Relaxed surfaces of AlSiS (R-3m)

Miller indices refer to the conventional cell with roughly a = 3.7 Å, c = 35.1 Å. A slab's termination, or an adsorbate's site, needn't be the most stable one. Unless it was free, the lattice is the bulk crystal's, which may come from another functional.

A (0001) slab (2 Al, 2 S and 2 Si atoms), relaxed in r2SCAN:
6
Lattice="3.706 0 0 -1.853 3.2095 0 0 0 21.5546" pbc="T T F"
S 0 0 6.963
Al 1.853 1.07 7.924
Si 1.853 1.07 10.352
Si 0 2.14 11.202
Al 0 2.14 13.631
S 0 0 14.592
